Relaxed point defects in ScGa7N8 (Cm)

Each is one defect in a periodic cell, named by the atoms that it adds and removes. Nearby atoms may have rearranged, and its site needn't be the most stable one. Unless it was free, the lattice is the bulk crystal's, which may come from another functional.

V in place of one Sc atom (Ga28N32Sc3V, charge +2), relaxed in r2SCAN:
64
Lattice="-5.2125 6.4452 5.5856 5.2125 6.4452 -5.5856 -5.2211 6.4452 -5.5887" pbc="T T T"
Ga 0.029 11.304 -8.364
N -0.667 9.707 -7.561
Ga -2.611 9.682 -7.477
Ga -2.611 16.098 -7.478
Ga -2.572 12.89 -7.439
N -0.6 12.89 -7.426
Ga -0.007 6.445 -5.58
N 1.97 6.445 -5.577
N 2.074 9.648 -5.58
Ga -5.171 9.67 -5.605
N -3.199 9.672 -5.585
Sc -0.017 9.684 -5.595
N -3.167 12.89 -5.588
Ga -5.171 16.11 -5.605
N -3.199 16.108 -5.586
N -5.786 7.943 -4.713
Ga 2.602 8.04 -4.65
N -5.787 17.836 -4.713
N -0.677 7.989 -4.632
Ga -2.606 8.078 -4.62
N -5.847 11.165 -4.606
Ga -2.587 11.305 -4.626
N -0.635 11.361 -4.556
Ga -2.586 14.476 -4.626
N -5.847 14.615 -4.607
N -3.239 4.825 -2.785
Ga 0.013 4.857 -2.81
N 1.989 4.852 -2.802
Ga -5.183 8.031 -2.779
Ga 0.013 8.032 -2.81
N 1.989 8.038 -2.802
N -3.239 8.065 -2.785
Ga -5.197 11.252 -2.789
N -3.223 11.278 -2.769
Ga 0.037 11.262 -2.764
Ga -5.197 14.529 -2.789
N -3.223 14.503 -2.77
N -5.879 9.628 -1.975
Ga -2.56 3.221 -1.856
N -0.593 3.23 -1.858
Ga -2.601 6.445 -1.872
N -0.659 6.445 -1.944
Ga -2.56 9.668 -1.856
N -0.593 9.66 -1.859
Ga -7.794 12.89 -1.909
N -5.839 12.89 -1.862
Ga -2.648 12.89 -1.843
N -0.599 12.89 -1.728
Ga -5.176 6.445 0.044
N -3.183 6.445 0.015
Sc -0.021 6.445 0.007
Sc -5.229 9.651 -0.009
N -3.138 9.687 0.005
V -10.412 12.889 -0.005
N -8.572 12.89 -0.009
Ga -2.611 11.295 0.935
Ga -2.574 4.809 0.951
N -5.847 7.975 1.03
Ga -2.574 8.08 0.951
Ga -7.819 11.257 0.966
N -5.889 11.347 0.953
N -3.231 4.839 2.809
Ga -5.175 8.073 2.821
N -3.231 8.051 2.808

V in place of one Sc atom (Ga28N32Sc3V, charge +1, atomic moments summing to 0.9 μB), loosely relaxed in r2SCAN:
64
Lattice="-5.2125 6.4452 5.5856 5.2125 6.4452 -5.5856 -5.2211 6.4452 -5.5887" pbc="T T T"
Ga 0.016 11.293 -8.4
N -0.67 9.698 -7.565
Ga -2.616 9.676 -7.483
Ga -2.612 16.104 -7.481
Ga -2.567 12.889 -7.449
N -0.596 12.888 -7.443
V -5.211 6.45 -5.586
N -3.296 6.449 -5.579
Ga 0.006 6.444 -5.584
N 1.983 6.446 -5.577
Ga -5.174 9.673 -5.606
N -3.193 9.673 -5.591
Sc -0.011 9.682 -5.605
N 2.076 9.652 -5.585
N -3.159 12.89 -5.596
Ga -5.172 16.108 -5.605
N -3.191 16.109 -5.59
N -5.784 8.015 -4.702
Ga 2.637 8.046 -4.652
N -5.798 17.768 -4.716
N -0.662 7.991 -4.636
Ga -2.6 8.061 -4.629
N -5.848 11.186 -4.616
Ga -2.583 11.3 -4.633
N -0.632 11.356 -4.574
Ga -2.584 14.48 -4.633
N -5.85 14.594 -4.618
N -3.244 4.82 -2.788
N 1.985 4.85 -2.805
Ga 0.013 4.85 -2.815
Ga -5.192 8.043 -2.802
Ga 0.017 8.036 -2.816
N 1.991 8.04 -2.806
N -3.24 8.069 -2.787
Ga -5.202 11.26 -2.797
N -3.231 11.276 -2.78
Ga 0.03 11.286 -2.767
Ga -5.204 14.521 -2.799
N -3.234 14.505 -2.781
N -0.663 6.444 -1.956
N -5.879 9.639 -1.973
Ga -2.561 3.22 -1.863
N -0.593 3.224 -1.872
Ga -2.607 6.444 -1.884
Ga -2.558 9.67 -1.862
N -0.59 9.661 -1.871
Ga -7.803 12.892 -1.867
N -5.837 12.891 -1.865
Ga -2.634 12.891 -1.855
N -0.643 12.878 -1.779
Ga -5.181 6.443 0.027
N -3.189 6.444 0.005
Sc -0.012 6.445 -0.01
Sc -5.225 9.651 -0.013
N -3.139 9.682 -0.001
Ga -2.584 11.288 0.934
Ga -2.575 4.814 0.951
N -5.846 7.974 1.016
Ga -2.577 8.074 0.95
Ga -7.818 11.279 0.957
N -5.878 11.344 0.95
N -3.229 4.845 2.805
Ga -5.188 8.038 2.825
N -3.235 8.044 2.804

V in place of one Sc atom (Ga56N64Sc7V, atomic moments summing to 1.8 μB), relaxed in r2SCAN:
128
Lattice="-10.4336 -6.4452 -0.0031 10.4336 -6.4452 0.0031 0.0086 -6.4452 11.1743" pbc="T T T"
Ga 0.02 -9.688 0.014
N 2.005 -9.67 0.01
Sc 5.21 -9.67 0.006
Ga -5.192 -6.446 0.023
N -3.2 -6.446 0.009
Sc -0.005 -6.445 0.007
Ga 5.227 -6.446 0.024
N 7.209 -6.447 0.011
V 10.427 -6.444 0.005
Ga 0.02 -3.202 0.015
N 2.005 -3.221 0.009
Sc 5.211 -3.221 0.006
Ga -2.574 -11.284 0.942
N -0.614 -11.28 0.948
Ga 2.614 -11.3 0.949
Ga -2.58 -8.076 0.95
Ga 7.859 -8.055 0.945
Ga -7.82 -8.036 0.946
N -0.615 -1.609 0.947
N -0.636 -8.138 0.982
N -5.87 -7.985 0.979
Ga 2.629 -8.047 0.951
N 4.572 -7.993 0.985
N -5.869 -4.906 0.978
N 4.574 -4.898 0.984
Ga -2.582 -4.815 0.95
N -0.638 -4.752 0.982
Ga 2.632 -4.843 0.951
N -3.232 -11.293 2.796
Ga 0.018 -11.275 2.787
N 1.978 -11.269 2.805
Ga -10.416 -8.058 2.784
N -8.456 -8.068 2.802
Ga 0.017 -8.075 2.798
N 1.979 -8.067 2.803
Ga -5.211 -8.039 2.794
N -3.243 -8.048 2.798
Ga 5.233 -8.04 2.795
N 7.2 -8.045 2.799
Ga -5.21 -4.851 2.795
Ga 5.235 -4.851 2.795
N -3.243 -4.845 2.799
Ga 0.016 -4.815 2.798
N 1.979 -4.824 2.802
N -0.676 -9.676 3.637
N -0.676 -3.213 3.636
Ga -2.553 -12.892 3.723
N -0.59 -12.889 3.731
Ga 2.6 -12.891 3.711
Ga -7.775 -9.669 3.72
N -5.808 -9.67 3.728
Ga -2.62 -9.67 3.707
Ga 2.659 -9.669 3.724
N 4.626 -9.666 3.731
Ga 7.813 -9.667 3.71
N -5.89 -6.445 3.653
Ga -2.562 -6.447 3.72
N -0.595 -6.445 3.731
Ga 2.601 -6.445 3.711
N 4.547 -6.445 3.651
N -3.144 -12.89 5.58
Ga 0.022 -12.89 5.609
N 2.013 -12.891 5.598
Sc 5.219 -12.89 5.59
N -8.365 -9.667 5.578
Ga -5.195 -9.667 5.608
N -3.203 -9.668 5.597
Sc -0.005 -9.662 5.585
N 2.069 -9.667 5.582
Ga 5.238 -9.669 5.611
N 7.231 -9.668 5.6
N -3.141 -6.445 5.581
Ga 0.024 -6.445 5.614
N 2.014 -6.445 5.597
Sc 5.216 -6.445 5.589
Sc -0.005 -3.226 5.584
Ga -2.578 -14.487 6.539
Ga 2.64 -14.516 6.539
Ga -7.798 -11.265 6.537
Ga -2.576 -11.293 6.539
Ga 2.638 -11.265 6.539
Ga 7.857 -11.294 6.543
Ga 2.638 -8.07 6.54
Ga -2.578 -8.042 6.541
N -0.634 -14.439 6.571
N -0.632 -11.341 6.571
N -5.853 -11.214 6.571
N 4.583 -11.215 6.576
N -5.849 -8.121 6.572
N 4.583 -8.121 6.574
N -0.634 -7.984 6.59
N -0.633 -4.905 6.589
N -3.238 -14.512 8.39
Ga 0.019 -14.487 8.386
N 1.983 -14.493 8.39
Ga -10.409 -11.298 8.404
N -8.449 -11.289 8.388
Ga -5.205 -11.262 8.387
N -3.238 -11.269 8.389
Ga 0.02 -11.293 8.387
N 1.984 -11.289 8.39
Ga 5.239 -11.266 8.39
N 7.206 -11.272 8.394
Ga -5.193 -8.07 8.387
N -3.226 -8.063 8.393
Ga 5.229 -8.072 8.391
Ga 0.026 -8.035 8.407
N 1.986 -8.047 8.391
N -0.664 -12.89 9.242
N -5.883 -9.664 9.239
N 4.551 -9.671 9.242
Ga -2.553 -16.114 9.311
N -0.589 -16.112 9.317
Ga 2.606 -16.113 9.3
Ga -7.787 -12.89 9.318
N -5.813 -12.89 9.326
Ga -2.609 -12.89 9.295
Ga 2.662 -12.892 9.31
N 4.626 -12.891 9.32
Ga 7.831 -12.889 9.316
Ga -2.552 -9.669 9.311
N -0.588 -9.667 9.317
Ga 2.606 -9.668 9.3
N -0.641 -6.444 9.316
N -3.135 -16.122 11.172
N -8.424 -12.891 11.168
N 2.076 -12.89 11.17
N -3.136 -9.661 11.171

V in place of one Sc atom (Ga28N32Sc3V, charge +2), relaxed in HSE06:
64
Lattice="-5.2125 6.4452 5.5856 5.2125 6.4452 -5.5856 -5.2211 6.4452 -5.5887" pbc="T T T"
Ga 0.03 11.303 -8.359
N -0.666 9.705 -7.561
Ga -2.612 9.68 -7.477
Ga -2.612 16.1 -7.476
Ga -2.575 12.89 -7.443
N -0.602 12.89 -7.428
V -5.196 6.445 -5.589
N -3.37 6.445 -5.588
Ga -0.013 6.445 -5.579
N 1.965 6.445 -5.578
N 2.076 9.648 -5.581
Ga -5.166 9.672 -5.61
N -3.196 9.674 -5.584
Sc -0.015 9.682 -5.596
N -3.162 12.89 -5.59
Ga -5.167 16.109 -5.61
N -3.197 16.106 -5.584
N -5.782 7.934 -4.718
Ga 2.595 8.037 -4.654
N -5.782 17.847 -4.718
N -0.679 7.989 -4.629
Ga -2.609 8.084 -4.615
N -5.846 11.163 -4.609
Ga -2.585 11.308 -4.625
N -0.632 11.361 -4.557
Ga -2.585 14.472 -4.625
N -5.845 14.617 -4.609
N -3.24 4.824 -2.784
N 1.992 4.848 -2.805
Ga 0.013 4.86 -2.807
Ga -5.183 8.032 -2.774
Ga 0.013 8.03 -2.808
N 1.991 8.042 -2.805
N -3.24 8.065 -2.784
Ga -5.199 11.253 -2.791
N -3.223 11.28 -2.771
Ga 0.038 11.261 -2.765
Ga -5.199 14.527 -2.791
N -3.223 14.5 -2.771
N -5.879 9.63 -1.975
Ga -2.561 3.218 -1.857
N -0.594 3.228 -1.86
Ga -2.602 6.445 -1.873
N -0.659 6.445 -1.941
Ga -2.561 9.671 -1.857
N -0.594 9.662 -1.86
Ga -7.799 12.89 -1.909
N -5.846 12.89 -1.86
Ga -2.656 12.89 -1.841
N -0.595 12.89 -1.714
Ga -5.174 6.445 0.043
N -3.18 6.445 0.014
Sc -0.015 6.445 0.007
Sc -5.228 9.653 -0.01
N -3.137 9.687 0.005
Ga -2.617 11.298 0.931
Ga -2.574 4.808 0.951
N -5.844 7.974 1.029
Ga -2.574 8.081 0.951
Ga -7.822 11.251 0.97
N -5.891 11.346 0.956
N -3.23 4.84 2.808
N -3.23 8.049 2.808
Ga -5.174 8.074 2.821

V in place of one Sc atom (Ga28N32Sc3V, charge +1, atomic moments summing to 1 μB), loosely relaxed in HSE06:
64
Lattice="-5.2125 6.4452 5.5856 5.2125 6.4452 -5.5856 -5.2211 6.4452 -5.5887" pbc="T T T"
Ga 0.023 11.293 -8.389
N -0.668 9.697 -7.563
Ga -2.614 9.677 -7.478
Ga -2.57 12.89 -7.451
Ga -2.615 16.104 -7.477
N -0.599 12.891 -7.444
Ga 0.002 6.446 -5.58
N 1.979 6.445 -5.583
Ga -5.175 9.661 -5.6
N -3.195 9.676 -5.588
Sc -0.012 9.679 -5.603
N 2.075 9.653 -5.586
N -3.155 12.89 -5.596
Ga -5.177 16.12 -5.602
N -3.196 16.105 -5.587
N -5.791 7.999 -4.701
Ga 2.622 8.043 -4.657
N -5.799 17.78 -4.706
N -0.671 7.991 -4.634
Ga -2.611 8.058 -4.633
N -5.847 11.181 -4.615
Ga -2.582 11.301 -4.632
N -0.63 11.356 -4.574
Ga -2.583 14.479 -4.631
N -5.847 14.6 -4.616
N -3.237 4.823 -2.79
N 1.991 4.848 -2.808
Ga 0.016 4.853 -2.816
Ga -5.189 8.044 -2.801
Ga 0.015 8.034 -2.817
N 1.992 8.042 -2.807
N -3.237 8.067 -2.789
Ga -5.201 11.257 -2.796
N -3.228 11.276 -2.779
Ga 0.029 11.28 -2.766
Ga -5.2 14.522 -2.797
N -3.227 14.503 -2.778
N -0.662 6.443 -1.953
N -5.881 9.639 -1.974
Ga -2.559 3.221 -1.864
N -0.591 3.23 -1.866
Ga -2.608 6.446 -1.881
Ga -2.559 9.668 -1.862
N -0.59 9.656 -1.868
Ga -7.799 12.891 -1.878
N -5.833 12.89 -1.863
Ga -2.627 12.888 -1.855
N -0.632 12.885 -1.784
Ga -5.179 6.443 0.026
N -3.187 6.444 0.007
Sc -0.009 6.445 -0.005
Sc -5.227 9.655 -0.014
N -3.142 9.681 -0.001
V -10.425 12.89 -0.006
N -8.515 12.891 -0.006
Ga -2.575 4.813 0.949
Ga -2.576 8.077 0.948
Ga -2.591 11.29 0.927
N -5.844 7.974 1.013
Ga -7.823 11.28 0.951
N -5.882 11.345 0.952
N -3.23 4.842 2.803
N -3.229 8.047 2.803
Ga -5.183 8.052 2.819

V in place of one Sc atom (Ga28N32Sc3V, atomic moments summing to 1.9 μB), relaxed in HSE06:
64
Lattice="-5.2125 6.4452 5.5856 5.2125 6.4452 -5.5856 -5.2211 6.4452 -5.5887" pbc="T T T"
Ga 0.013 11.28 -8.391
Ga -2.622 9.672 -7.469
N -0.674 9.682 -7.538
Ga -2.622 16.108 -7.469
Ga -2.566 12.89 -7.449
N -0.597 12.89 -7.436
Ga 0.015 6.445 -5.571
N 1.995 6.445 -5.577
Ga -5.19 9.651 -5.576
N -3.2 9.672 -5.58
Sc -0.009 9.673 -5.592
N 2.068 9.661 -5.586
N -3.154 12.89 -5.59
Ga -5.19 16.13 -5.576
N -3.2 16.108 -5.58
Ga -2.605 8.037 -4.64
N -0.653 7.991 -4.617
N -5.829 8.058 -4.646
Ga 2.643 8.054 -4.644
N -5.85 11.198 -4.61
Ga -2.584 11.294 -4.63
N -0.635 11.349 -4.587
Ga -2.584 14.486 -4.63
N -5.85 14.583 -4.61
N -5.829 17.722 -4.646
N -3.238 4.822 -2.783
N 1.981 4.847 -2.793
Ga 0.011 4.85 -2.8
Ga 0.011 8.04 -2.8
N 1.981 8.042 -2.793
Ga -5.2 8.055 -2.805
N -3.238 8.068 -2.783
Ga -5.205 11.261 -2.79
N -3.235 11.273 -2.779
Ga 0.018 11.298 -2.768
Ga -5.205 14.519 -2.79
N -3.235 14.508 -2.779
N -5.886 9.653 -1.953
Ga -2.559 3.223 -1.861
N -0.592 3.226 -1.858
Ga -2.616 6.445 -1.878
N -0.669 6.445 -1.942
Ga -2.559 9.667 -1.861
N -0.592 9.663 -1.859
Ga -7.798 12.89 -1.856
N -5.823 12.89 -1.858
Ga -2.609 12.89 -1.86
N -0.647 12.89 -1.863
Ga -5.188 6.445 0.027
N -3.194 6.445 0.012
Sc -0.005 6.445 -0.004
Sc -5.222 9.662 -0.007
N -3.145 9.674 0
N -8.428 12.89 -0.004
V -0.001 12.89 -0.004
Ga -7.818 11.298 0.946
Ga -2.569 11.28 0.942
Ga -2.578 4.815 0.955
N -5.847 7.986 0.998
Ga -2.578 8.075 0.955
N -5.866 11.344 0.969
N -3.232 4.843 2.803
Ga -5.195 8.037 2.818
N -3.233 8.047 2.803
